Relaxed structures from a DFT study of Mo on W's site beside O on Se's site in free-standing monolayer 2H-WSe2

They can include metastable forms and reference structures, such as a clean host or a free molecule. Learned potentials proposed many of the starting structures, and made any amorphous part.

A slab (MoOSe71W35, charge +2), relaxed in r2SCAN+rVV10:
108
Lattice="19.7951 0 0 -9.8975 17.143 0 0 0 19" pbc="T T F"
Se -0.003 1.905 7.695
Se 3.288 1.921 7.911
Se 16.506 1.914 7.905
Se -1.661 4.76 7.901
Se 1.663 4.75 7.905
Se 4.947 4.76 7.947
Se 14.836 4.762 7.946
Se -3.298 7.613 7.95
Se -0.005 7.621 7.931
Se -6.601 13.338 7.95
Se 9.893 13.329 7.946
Se -8.255 16.183 7.903
Se -4.951 16.186 7.931
Se 4.942 16.188 7.937
Se 8.258 16.19 7.9
Se 6.596 1.906 7.952
Se 9.893 1.907 7.967
Se 13.202 1.914 7.953
Se 8.248 4.767 7.968
Se 11.549 4.759 7.968
Se 3.301 7.619 7.95
Se 6.603 7.615 7.968
Se 9.892 7.617 7.973
Se 13.195 7.623 7.967
Se -4.957 10.472 7.964
Se -1.651 10.48 7.957
Se 1.655 10.473 7.957
Se 4.947 10.472 7.966
Se 8.248 10.48 7.966
Se 11.549 10.473 7.966
Se -3.297 13.329 7.957
Se -0.005 13.332 7.96
Se 3.3 13.337 7.957
Se 6.605 13.331 7.951
Se -1.649 16.198 7.959
Se 1.652 16.19 7.958
Mo 0.003 0.112 9.497
W -1.544 2.808 9.501
W 1.529 2.797 9.509
W 3.277 0.011 9.572
W 13.205 0.011 9.617
W 16.519 0.005 9.574
W 4.929 2.854 9.606
W 8.236 2.863 9.631
W 11.551 2.852 9.632
W 14.88 2.854 9.605
W 0.007 5.69 9.57
W 3.287 5.702 9.604
W 6.583 5.705 9.631
W 9.904 5.709 9.639
W 13.201 5.717 9.63
W 16.498 5.692 9.603
W -4.937 8.561 9.629
W -1.648 8.566 9.614
W 1.639 8.554 9.614
W 4.95 8.56 9.63
W 8.245 8.58 9.638
W 11.543 8.568 9.638
W -6.603 11.444 9.629
W -3.306 11.423 9.627
W 0.006 11.422 9.624
W 3.298 11.436 9.627
W 6.596 11.432 9.63
W 9.902 11.433 9.629
W -4.952 14.292 9.615
W -1.654 14.295 9.625
W 1.647 14.284 9.626
W 4.962 14.289 9.616
W 8.256 14.318 9.602
W 11.532 14.303 9.603
W -3.32 17.141 9.616
W 0.007 17.141 9.629
O -0.011 1.928 10.539
Se 3.191 1.914 11.226
Se 16.608 1.909 11.228
Se -1.609 4.678 11.227
Se 1.608 4.673 11.229
Se -8.303 16.266 11.225
Se 8.306 16.275 11.229
Se 6.568 1.901 11.287
Se 9.893 1.903 11.296
Se 13.231 1.91 11.286
Se 4.918 4.745 11.284
Se 14.866 4.746 11.283
Se 8.24 4.762 11.302
Se 11.559 4.754 11.302
Se -3.28 7.59 11.285
Se -0.006 7.578 11.267
Se 3.283 7.597 11.285
Se 6.594 7.611 11.301
Se 9.893 7.618 11.305
Se 13.205 7.619 11.3
Se -4.954 10.474 11.294
Se -1.649 10.469 11.288
Se 1.651 10.461 11.288
Se 4.943 10.474 11.294
Se 8.248 10.491 11.301
Se 11.549 10.483 11.3
Se -3.306 13.337 11.289
Se -0.005 13.331 11.291
Se 3.309 13.345 11.29
Se -6.613 13.364 11.284
Se 6.617 13.357 11.284
Se 9.893 13.362 11.279
Se -4.989 16.206 11.27
Se -1.661 16.2 11.289
Se 1.664 16.192 11.291
Se 4.98 16.209 11.267

A slab (MoOSe71W35, charge +1, net moment 1 μB), relaxed in r2SCAN+rVV10:
108
Lattice="19.7951 0 0 -9.8975 17.143 0 0 0 19" pbc="T T F"
Se -0.002 1.906 7.697
Se 3.29 1.919 7.91
Se 16.505 1.915 7.908
Se -1.66 4.757 7.903
Se 1.661 4.753 7.904
Se 4.95 4.762 7.947
Se 14.839 4.763 7.948
Se -0.003 7.622 7.931
Se 9.895 13.33 7.947
Se -8.258 16.185 7.905
Se -4.948 16.188 7.932
Se 4.943 16.189 7.937
Se 8.259 16.188 7.905
Se 6.595 1.907 7.954
Se 9.895 1.908 7.967
Se 13.202 1.912 7.954
Se 8.249 4.765 7.968
Se 11.548 4.761 7.968
Se -3.3 7.613 7.951
Se 3.302 7.617 7.952
Se 6.601 7.617 7.967
Se 9.895 7.618 7.973
Se 13.195 7.621 7.967
Se -4.954 10.473 7.965
Se -1.651 10.478 7.957
Se 1.653 10.474 7.957
Se 4.949 10.474 7.966
Se 8.248 10.478 7.967
Se 11.548 10.474 7.967
Se -6.601 13.336 7.952
Se -3.299 13.331 7.958
Se -0.002 13.333 7.96
Se 3.3 13.335 7.958
Se 6.603 13.332 7.952
Se -1.649 16.196 7.959
Se 1.651 16.192 7.959
Mo 0.001 0.114 9.5
W -1.542 2.805 9.503
W 1.536 2.801 9.506
W 3.277 0.007 9.572
W 6.582 0 9.615
W 9.901 0 9.628
W 13.207 0.007 9.616
W 16.519 0.005 9.574
W 4.925 2.857 9.605
W 8.237 2.859 9.63
W 11.554 2.854 9.631
W 14.876 2.857 9.605
W 0.004 5.692 9.569
W 3.288 5.696 9.603
W 6.588 5.708 9.629
W 9.9 5.711 9.637
W 13.202 5.714 9.629
W 16.502 5.693 9.603
W -4.941 8.564 9.629
W -1.647 8.562 9.613
W 1.643 8.557 9.613
W 4.947 8.563 9.629
W 8.245 8.576 9.637
W 11.546 8.57 9.637
W -6.602 11.439 9.628
W -3.303 11.425 9.626
W 0.003 11.424 9.623
W 3.299 11.432 9.626
W 6.599 11.434 9.629
W 9.9 11.436 9.628
W -8.261 14.306 9.603
W -4.954 14.294 9.614
W -1.653 14.291 9.624
W 1.65 14.286 9.625
W 4.959 14.292 9.615
W 8.257 14.313 9.603
O -0.005 1.931 10.539
Se 3.192 1.912 11.225
Se 16.605 1.91 11.227
Se -1.607 4.678 11.226
Se 1.607 4.674 11.228
Se -8.303 16.268 11.225
Se 8.305 16.272 11.227
Se 6.566 1.903 11.283
Se 9.895 1.904 11.294
Se 13.231 1.908 11.284
Se 4.922 4.747 11.281
Se 14.868 4.748 11.281
Se 8.24 4.76 11.299
Se 11.556 4.756 11.299
Se -3.282 7.591 11.282
Se -0.003 7.579 11.265
Se 3.284 7.594 11.281
Se 6.592 7.613 11.298
Se 9.895 7.619 11.303
Se 13.205 7.617 11.298
Se -4.951 10.476 11.292
Se -1.648 10.467 11.286
Se 1.65 10.462 11.286
Se 4.946 10.475 11.292
Se 8.249 10.488 11.298
Se 11.548 10.484 11.297
Se -3.307 13.338 11.286
Se -0.003 13.332 11.289
Se 3.308 13.342 11.288
Se -6.613 13.362 11.281
Se 6.615 13.358 11.282
Se 9.895 13.363 11.278
Se -4.985 16.208 11.268
Se -1.661 16.198 11.287
Se 1.662 16.194 11.288
Se 4.981 16.209 11.266

A slab (MoOSe71W35), relaxed in r2SCAN+rVV10:
108
Lattice="19.7951 0 0 -9.8975 17.143 0 0 0 19" pbc="T T F"
Se 0 1.907 7.694
Se 3.292 1.917 7.906
Se 16.504 1.917 7.907
Se -1.661 4.756 7.901
Se 1.661 4.756 7.9
Se 4.956 4.765 7.947
Se 14.84 4.765 7.948
Se 0 7.625 7.931
Se 9.898 13.329 7.948
Se -8.259 16.186 7.904
Se -4.943 16.188 7.934
Se 4.944 16.188 7.935
Se 8.259 16.186 7.905
Se 6.595 1.91 7.956
Se 9.898 1.909 7.97
Se 13.201 1.91 7.956
Se 8.25 4.763 7.973
Se 11.546 4.763 7.973
Se -3.302 7.616 7.953
Se 3.303 7.616 7.953
Se 6.601 7.62 7.971
Se 9.898 7.619 7.978
Se 13.194 7.619 7.972
Se -4.952 10.474 7.967
Se -1.651 10.477 7.959
Se 1.652 10.477 7.959
Se 4.952 10.475 7.967
Se 8.249 10.475 7.971
Se 11.547 10.474 7.971
Se -6.601 13.333 7.954
Se -3.299 13.332 7.96
Se 0 13.335 7.962
Se 3.3 13.333 7.96
Se 6.601 13.333 7.954
Se -1.648 16.194 7.962
Se 1.649 16.194 7.962
Mo 0 0.116 9.498
W -1.54 2.804 9.5
W 1.541 2.805 9.5
W 3.277 0.006 9.569
W 6.586 0.004 9.615
W 9.898 0.002 9.629
W 13.209 0.004 9.616
W 16.518 0.006 9.57
W 4.921 2.859 9.603
W 8.239 2.856 9.632
W 11.556 2.856 9.633
W 14.874 2.859 9.604
W 0 5.694 9.565
W 3.29 5.694 9.601
W 6.592 5.711 9.631
W 9.898 5.713 9.641
W 13.203 5.711 9.631
W 16.506 5.694 9.601
W -4.943 8.566 9.63
W -1.646 8.56 9.612
W 1.646 8.56 9.612
W 4.944 8.566 9.63
W 8.247 8.572 9.64
W 11.548 8.573 9.64
W -6.601 11.435 9.63
W -3.3 11.428 9.627
W 0 11.426 9.624
W 3.301 11.428 9.627
W 6.601 11.436 9.63
W 9.898 11.437 9.63
W -8.259 14.309 9.601
W -4.956 14.295 9.614
W -1.652 14.288 9.626
W 1.652 14.288 9.626
W 4.957 14.295 9.615
W 8.259 14.309 9.602
O 0 1.935 10.532
Se 3.191 1.911 11.221
Se 16.604 1.911 11.222
Se -1.605 4.676 11.222
Se 1.606 4.676 11.222
Se -8.303 16.271 11.222
Se 8.304 16.27 11.222
Se 6.563 1.906 11.281
Se 9.898 1.905 11.295
Se 13.232 1.906 11.282
Se 4.924 4.748 11.279
Se 14.872 4.748 11.28
Se 8.239 4.758 11.3
Se 11.556 4.758 11.301
Se -3.282 7.592 11.279
Se 0 7.579 11.262
Se 3.283 7.591 11.279
Se 6.59 7.615 11.299
Se 9.898 7.62 11.306
Se 13.205 7.615 11.299
Se -4.948 10.477 11.293
Se -1.648 10.464 11.285
Se 1.648 10.464 11.285
Se 4.948 10.476 11.293
Se 8.248 10.487 11.299
Se 11.547 10.487 11.299
Se -3.309 13.34 11.286
Se 0 13.333 11.289
Se 3.309 13.34 11.286
Se -6.613 13.361 11.279
Se 6.614 13.361 11.28
Se 9.898 13.364 11.277
Se -4.983 16.21 11.265
Se -1.661 16.196 11.287
Se 1.661 16.196 11.287
Se 4.984 16.21 11.265

A slab (MoOSe71W35, charge -1, net moment 1 μB), relaxed in r2SCAN+rVV10:
108
Lattice="19.7951 0 0 -9.8975 17.143 0 0 0 19" pbc="T T F"
Se 0 1.915 7.693
Se 3.292 1.919 7.908
Se 16.504 1.919 7.908
Se -1.662 4.762 7.904
Se 1.663 4.762 7.903
Se 0 7.631 7.932
Se 9.897 13.323 7.947
Se -8.26 16.182 7.915
Se -4.946 16.19 7.941
Se 4.946 16.19 7.941
Se 8.26 16.182 7.915
Se 6.594 1.911 7.961
Se 9.898 1.909 7.973
Se 13.201 1.911 7.962
Se 4.955 4.766 7.954
Se 8.25 4.762 7.978
Se 11.546 4.762 7.978
Se 14.84 4.766 7.955
Se -3.302 7.62 7.955
Se 3.302 7.62 7.955
Se 6.601 7.62 7.975
Se 9.898 7.619 7.98
Se 13.195 7.62 7.975
Se -4.951 10.476 7.973
Se -1.651 10.48 7.964
Se 1.651 10.48 7.964
Se 4.951 10.477 7.973
Se 8.248 10.473 7.976
Se 11.548 10.473 7.976
Se -6.599 13.333 7.956
Se -3.298 13.334 7.963
Se 0 13.337 7.965
Se 3.298 13.334 7.963
Se 6.599 13.333 7.956
Se -1.649 16.194 7.968
Se 1.65 16.194 7.968
Mo 0 0.134 9.5
W -1.545 2.811 9.5
W 1.546 2.81 9.499
W 3.277 0.015 9.572
W 6.585 0.005 9.618
W 9.898 0.006 9.632
W 13.21 0.005 9.619
W 16.518 0.015 9.572
W 4.919 2.857 9.606
W 8.241 2.854 9.635
W 11.554 2.854 9.635
W 14.877 2.857 9.607
W -3.287 5.701 9.603
W 0 5.702 9.566
W 3.288 5.701 9.602
W 6.593 5.713 9.633
W 9.898 5.716 9.643
W 13.202 5.713 9.633
W -4.942 8.565 9.632
W -1.646 8.561 9.614
W 1.646 8.561 9.614
W 4.943 8.565 9.632
W 8.247 8.57 9.642
W 11.548 8.57 9.642
W -6.6 11.44 9.632
W -3.299 11.432 9.629
W 0 11.431 9.626
W 3.299 11.432 9.629
W 6.6 11.44 9.632
W 9.898 11.439 9.632
W -4.954 14.292 9.617
W -1.651 14.286 9.628
W 1.651 14.286 9.628
W 4.954 14.292 9.617
W 8.262 14.29 9.605
W 11.533 14.29 9.604
O 0 1.948 10.527
Se 3.188 1.915 11.223
Se 16.608 1.915 11.224
Se -1.605 4.681 11.219
Se 1.606 4.681 11.219
Se -8.307 16.265 11.215
Se 8.307 16.265 11.215
Se 6.563 1.907 11.282
Se 9.898 1.905 11.298
Se 13.233 1.907 11.282
Se 4.922 4.751 11.277
Se 8.239 4.758 11.299
Se 11.556 4.758 11.3
Se 14.874 4.751 11.277
Se -3.282 7.595 11.28
Se 0 7.583 11.262
Se 3.282 7.595 11.28
Se 6.59 7.616 11.299
Se 9.898 7.62 11.307
Se 13.206 7.616 11.299
Se -4.947 10.478 11.291
Se -1.648 10.465 11.284
Se 1.648 10.465 11.284
Se 4.947 10.478 11.292
Se 8.247 10.485 11.297
Se 11.548 10.485 11.297
Se -3.307 13.341 11.287
Se 0 13.335 11.291
Se 3.307 13.341 11.288
Se -6.611 13.36 11.282
Se 6.612 13.36 11.282
Se 9.898 13.358 11.282
Se -4.987 16.212 11.263
Se -1.662 16.196 11.286
Se 1.662 16.196 11.287
Se 4.987 16.212 11.264

A slab (MoOSe71W35, charge -1, net moment 1 μB), relaxed in r2SCAN+rVV10:
108
Lattice="19.7951 0 0 -9.8975 17.143 0 0 0 19" pbc="T T F"
Se 0 1.915 7.693
Se 3.292 1.918 7.908
Se 16.504 1.918 7.908
Se -1.662 4.762 7.903
Se 1.663 4.761 7.904
Se 0.001 7.63 7.932
Se 9.898 13.321 7.947
Se -8.26 16.18 7.915
Se -4.946 16.189 7.941
Se 4.947 16.189 7.941
Se 8.261 16.18 7.915
Se 6.594 1.91 7.962
Se 9.898 1.909 7.973
Se 13.202 1.91 7.961
Se 4.955 4.765 7.955
Se 8.25 4.761 7.978
Se 11.546 4.761 7.978
Se 14.841 4.765 7.954
Se -3.302 7.619 7.954
Se 3.303 7.619 7.955
Se 6.601 7.618 7.975
Se 9.898 7.617 7.981
Se 13.195 7.619 7.975
Se -4.951 10.475 7.972
Se -1.651 10.479 7.963
Se 1.652 10.479 7.963
Se 4.952 10.475 7.972
Se 8.248 10.471 7.976
Se 11.548 10.471 7.977
Se -6.599 13.331 7.955
Se -3.298 13.333 7.963
Se 0 13.336 7.964
Se 3.299 13.333 7.963
Se 6.6 13.331 7.955
Se -1.649 16.193 7.967
Se 1.65 16.193 7.967
Mo 0 0.134 9.5
W -1.545 2.81 9.499
W 1.546 2.81 9.5
W 3.277 0.014 9.572
W 6.585 0.004 9.618
W 9.898 0.005 9.632
W 13.211 0.004 9.618
W 16.519 0.013 9.572
W 4.918 2.855 9.607
W 8.241 2.853 9.635
W 11.555 2.853 9.635
W 14.877 2.856 9.606
W -3.287 5.701 9.602
W 0.001 5.701 9.566
W 3.288 5.701 9.603
W 6.593 5.712 9.633
W 9.898 5.714 9.643
W 13.203 5.712 9.633
W -4.942 8.564 9.632
W -1.646 8.561 9.613
W 1.647 8.561 9.613
W 4.943 8.564 9.632
W 8.248 8.568 9.642
W 11.549 8.568 9.642
W -6.599 11.438 9.632
W -3.298 11.431 9.628
W 0.001 11.43 9.625
W 3.299 11.432 9.628
W 6.6 11.438 9.632
W 9.898 11.437 9.632
W -4.954 14.291 9.616
W -1.651 14.285 9.627
W 1.652 14.285 9.627
W 4.955 14.291 9.616
W 8.262 14.287 9.604
W 11.534 14.288 9.604
O 0 1.948 10.527
Se 3.188 1.913 11.224
Se 16.608 1.914 11.223
Se -1.605 4.681 11.219
Se 1.606 4.68 11.219
Se -8.307 16.263 11.215
Se 8.308 16.263 11.215
Se 6.563 1.905 11.282
Se 9.898 1.904 11.297
Se 13.233 1.905 11.282
Se 4.922 4.75 11.277
Se 14.874 4.75 11.277
Se 8.239 4.756 11.3
Se 11.557 4.756 11.3
Se -3.281 7.594 11.28
Se 0.001 7.583 11.261
Se 3.282 7.594 11.28
Se 6.59 7.614 11.299
Se 9.898 7.619 11.307
Se 13.206 7.614 11.299
Se -4.946 10.477 11.291
Se -1.647 10.465 11.283
Se 1.648 10.465 11.283
Se 4.947 10.477 11.291
Se 8.247 10.484 11.297
Se 11.549 10.484 11.297
Se -3.307 13.34 11.287
Se 0.001 13.334 11.29
Se 3.308 13.341 11.287
Se -6.611 13.359 11.282
Se 6.612 13.359 11.282
Se 9.898 13.356 11.282
Se -4.986 16.21 11.263
Se -1.661 16.195 11.286
Se 1.662 16.195 11.286
Se 4.988 16.21 11.263

A slab (MoOSe71W35, charge -2), relaxed in r2SCAN+rVV10:
108
Lattice="19.7951 0 0 -9.8975 17.143 0 0 0 19" pbc="T T F"
Se 0.003 1.922 7.684
Se 3.295 1.92 7.91
Se 16.506 1.92 7.91
Se -1.662 4.767 7.903
Se 1.667 4.767 7.904
Se 0.003 7.633 7.931
Se 9.9 13.315 7.948
Se -8.26 16.17 7.919
Se -4.943 16.189 7.946
Se 4.949 16.188 7.946
Se 8.265 16.171 7.92
Se 6.598 1.909 7.96
Se 9.901 1.907 7.976
Se 13.203 1.909 7.96
Se 4.957 4.766 7.962
Se 8.254 4.758 7.988
Se 11.547 4.758 7.988
Se 14.844 4.766 7.963
Se -3.3 7.621 7.952
Se 3.306 7.621 7.951
Se 6.604 7.62 7.982
Se 9.901 7.618 7.982
Se 13.197 7.62 7.983
Se -4.951 10.476 7.982
Se -1.648 10.477 7.971
Se 1.653 10.477 7.971
Se 4.957 10.476 7.982
Se 8.251 10.469 7.984
Se 11.55 10.469 7.984
Se -6.593 13.329 7.95
Se -3.295 13.334 7.968
Se 0.003 13.337 7.963
Se 3.3 13.335 7.968
Se 6.598 13.329 7.95
Se -1.646 16.192 7.973
Se 1.652 16.192 7.974
Mo 0.004 0.155 9.491
W -1.534 2.812 9.495
W 1.541 2.811 9.495
W 3.275 0.016 9.569
W 6.59 0.012 9.62
W 9.9 0.01 9.635
W 13.212 0.012 9.621
W 16.524 0.015 9.57
W 4.927 2.849 9.608
W 8.242 2.842 9.639
W 11.559 2.842 9.639
W 14.874 2.848 9.609
W -3.281 5.712 9.604
W 0.002 5.709 9.564
W 3.287 5.712 9.603
W 6.596 5.714 9.637
W 9.901 5.724 9.648
W 13.205 5.714 9.637
W -1.646 8.55 9.615
W -4.932 8.557 9.636
W 1.652 8.55 9.615
W 4.938 8.557 9.635
W 8.257 8.563 9.647
W 11.544 8.563 9.647
W -6.601 11.45 9.636
W -3.295 11.436 9.632
W 0.003 11.442 9.628
W 3.301 11.436 9.632
W 6.607 11.45 9.636
W 9.901 11.441 9.636
W -4.958 14.286 9.618
W -1.642 14.281 9.631
W 1.647 14.28 9.631
W 4.963 14.286 9.618
W 8.259 14.267 9.605
W 11.541 14.267 9.605
O 0.004 1.954 10.529
Se 3.188 1.915 11.218
Se 16.614 1.915 11.219
Se -1.602 4.681 11.215
Se 1.609 4.681 11.214
Se -8.312 16.259 11.202
Se 8.318 16.259 11.202
Se 6.564 1.904 11.288
Se 9.9 1.903 11.302
Se 13.237 1.904 11.289
Se 4.921 4.75 11.273
Se 14.88 4.75 11.274
Se 8.242 4.752 11.298
Se 11.559 4.752 11.299
Se -3.277 7.594 11.287
Se 0.003 7.581 11.263
Se 3.283 7.594 11.287
Se 6.591 7.615 11.3
Se 9.9 7.619 11.316
Se 13.209 7.615 11.301
Se -4.946 10.478 11.289
Se -1.643 10.462 11.28
Se 1.649 10.462 11.28
Se 4.952 10.478 11.289
Se 8.25 10.482 11.298
Se 11.551 10.482 11.298
Se -3.305 13.343 11.287
Se 0.003 13.335 11.298
Se 3.311 13.343 11.287
Se -6.607 13.359 11.291
Se 6.612 13.359 11.291
Se 9.9 13.353 11.286
Se -4.987 16.213 11.258
Se -1.66 16.194 11.285
Se 1.666 16.194 11.286
Se 4.993 16.212 11.259

A slab (MoOSe71W35, charge -2, net moment 2 μB), relaxed in r2SCAN+rVV10:
108
Lattice="19.7951 0 0 -9.8975 17.143 0 0 0 19" pbc="T T F"
Se 0 1.921 7.684
Se 3.295 1.92 7.911
Se 16.5 1.92 7.91
Se -1.665 4.766 7.907
Se 1.666 4.766 7.907
Se 0 7.633 7.938
Se -8.262 16.177 7.919
Se -4.945 16.188 7.945
Se 4.946 16.188 7.945
Se 8.262 16.177 7.919
Se 6.595 1.91 7.959
Se 9.898 1.911 7.982
Se 13.2 1.91 7.959
Se 4.956 4.766 7.96
Se 8.252 4.762 7.986
Se 11.544 4.763 7.986
Se 14.84 4.766 7.96
Se -3.302 7.622 7.952
Se 3.303 7.622 7.952
Se 6.6 7.621 7.983
Se 9.898 7.619 7.982
Se 13.196 7.621 7.983
Se -4.952 10.475 7.981
Se -1.65 10.48 7.97
Se 1.65 10.48 7.97
Se 4.952 10.475 7.981
Se 8.246 10.472 7.986
Se 11.55 10.472 7.986
Se -6.596 13.331 7.952
Se -3.298 13.335 7.97
Se 0 13.337 7.964
Se 3.299 13.334 7.97
Se 6.597 13.331 7.952
Se 9.898 13.322 7.957
Se -1.65 16.193 7.974
Se 1.651 16.193 7.974
Mo 0 0.15 9.494
W -1.538 2.808 9.495
W 1.539 2.808 9.495
W 3.277 0.013 9.571
W 6.584 0.014 9.62
W 9.898 0.004 9.635
W 13.212 0.014 9.62
W 16.519 0.013 9.571
W 4.928 2.852 9.607
W 8.232 2.85 9.639
W 11.564 2.85 9.639
W 14.868 2.852 9.607
W -3.289 5.713 9.604
W 0 5.702 9.565
W 3.29 5.713 9.605
W 6.593 5.713 9.637
W 9.898 5.724 9.648
W 13.203 5.713 9.637
W -4.934 8.56 9.636
W -1.653 8.558 9.616
W 1.654 8.558 9.616
W 4.935 8.56 9.636
W 8.254 8.564 9.647
W 11.542 8.564 9.647
W -3.298 11.432 9.632
W 0 11.44 9.629
W 3.299 11.432 9.632
W 9.898 11.437 9.636
W -6.597 11.45 9.636
W 6.598 11.45 9.636
W -8.247 14.282 9.607
W -4.962 14.287 9.619
W -1.644 14.281 9.631
W 1.645 14.281 9.631
W 4.963 14.287 9.619
W 8.248 14.282 9.607
O 0 1.954 10.529
Se 3.187 1.916 11.217
Se 16.608 1.916 11.217
Se -1.607 4.68 11.214
Se 1.608 4.68 11.214
Se -8.311 16.264 11.209
Se 8.312 16.264 11.209
Se 6.561 1.906 11.289
Se 9.898 1.906 11.296
Se 13.235 1.906 11.289
Se 4.92 4.748 11.276
Se 14.875 4.748 11.275
Se 8.24 4.757 11.3
Se 11.556 4.757 11.3
Se -3.28 7.596 11.288
Se 0 7.582 11.259
Se 3.281 7.596 11.288
Se 6.588 7.616 11.3
Se 9.898 7.62 11.316
Se 13.208 7.616 11.3
Se -4.947 10.477 11.292
Se -1.646 10.465 11.283
Se 1.646 10.465 11.283
Se 4.948 10.477 11.291
Se 8.245 10.485 11.297
Se 11.55 10.484 11.297
Se -3.308 13.343 11.287
Se 0 13.335 11.298
Se 3.309 13.343 11.286
Se -6.608 13.361 11.292
Se 6.609 13.361 11.291
Se 9.898 13.359 11.279
Se -4.988 16.211 11.261
Se -1.663 16.196 11.285
Se 1.664 16.196 11.285
Se 4.989 16.211 11.261

A slab (MoOSe71W35, charge -2, net moment 2 μB), relaxed in r2SCAN+rVV10:
108
Lattice="19.7951 0 0 -9.8975 17.143 0 0 0 19" pbc="T T F"
Se 0 1.921 7.684
Se 3.296 1.92 7.91
Se 16.5 1.92 7.91
Se -1.665 4.766 7.906
Se 1.666 4.767 7.906
Se 0 7.634 7.938
Se -8.262 16.176 7.919
Se -4.945 16.188 7.946
Se 4.945 16.188 7.946
Se 8.262 16.177 7.919
Se 6.595 1.91 7.959
Se 9.898 1.911 7.983
Se 13.2 1.91 7.959
Se 4.956 4.766 7.96
Se 8.252 4.763 7.987
Se 11.544 4.763 7.987
Se 14.839 4.767 7.96
Se -3.303 7.623 7.953
Se 3.303 7.623 7.953
Se 6.6 7.621 7.984
Se 9.898 7.619 7.983
Se 13.195 7.621 7.984
Se -4.952 10.475 7.981
Se -1.65 10.481 7.97
Se 1.65 10.481 7.97
Se 4.952 10.475 7.981
Se 8.246 10.472 7.987
Se 11.549 10.472 7.987
Se -6.596 13.33 7.952
Se -3.298 13.335 7.97
Se 0 13.337 7.965
Se 3.299 13.335 7.971
Se 6.596 13.33 7.952
Se 9.898 13.322 7.958
Se -1.65 16.194 7.975
Se 1.65 16.194 7.975
Mo 0.001 0.151 9.494
W -1.539 2.808 9.495
W 1.539 2.809 9.494
W 3.276 0.013 9.571
W 6.584 0.014 9.62
W 9.898 0.005 9.636
W 13.212 0.014 9.621
W 16.519 0.013 9.571
W 4.927 2.853 9.607
W 8.232 2.85 9.639
W 11.564 2.85 9.639
W 14.868 2.853 9.607
W -3.289 5.713 9.604
W 0 5.703 9.565
W 3.29 5.713 9.604
W 6.593 5.713 9.638
W 9.898 5.724 9.649
W 13.203 5.713 9.638
W -4.934 8.56 9.636
W -1.653 8.558 9.616
W 1.654 8.558 9.616
W 4.935 8.56 9.636
W 8.253 8.564 9.648
W 11.542 8.564 9.648
W -3.299 11.432 9.633
W 0 11.44 9.63
W 3.299 11.432 9.633
W 9.898 11.437 9.637
W -6.597 11.45 9.637
W 6.598 11.45 9.637
W -8.247 14.281 9.607
W -4.963 14.288 9.619
W -1.644 14.282 9.631
W 1.645 14.282 9.632
W 4.963 14.287 9.619
W 8.247 14.281 9.607
O -0.001 1.955 10.53
Se 3.187 1.916 11.217
Se 16.608 1.917 11.217
Se -1.607 4.68 11.214
Se 1.608 4.681 11.214
Se -8.312 16.264 11.208
Se 8.313 16.264 11.208
Se 6.561 1.906 11.289
Se 9.898 1.906 11.296
Se 13.235 1.906 11.289
Se 4.92 4.749 11.276
Se 14.875 4.749 11.276
Se 8.24 4.757 11.3
Se 11.555 4.757 11.301
Se -3.28 7.596 11.288
Se 0 7.582 11.259
Se 3.281 7.596 11.288
Se 6.588 7.616 11.3
Se 9.898 7.62 11.316
Se 13.208 7.616 11.3
Se -4.947 10.477 11.292
Se -1.646 10.465 11.284
Se 1.646 10.465 11.284
Se 4.948 10.477 11.292
Se 8.245 10.485 11.297
Se 11.55 10.485 11.297
Se -3.309 13.344 11.287
Se 0 13.336 11.299
Se 3.309 13.344 11.287
Se -6.609 13.36 11.292
Se 6.609 13.36 11.292
Se 9.898 13.359 11.278
Se -4.989 16.212 11.261
Se -1.664 16.196 11.285
Se 1.664 16.196 11.285
Se 4.989 16.212 11.261
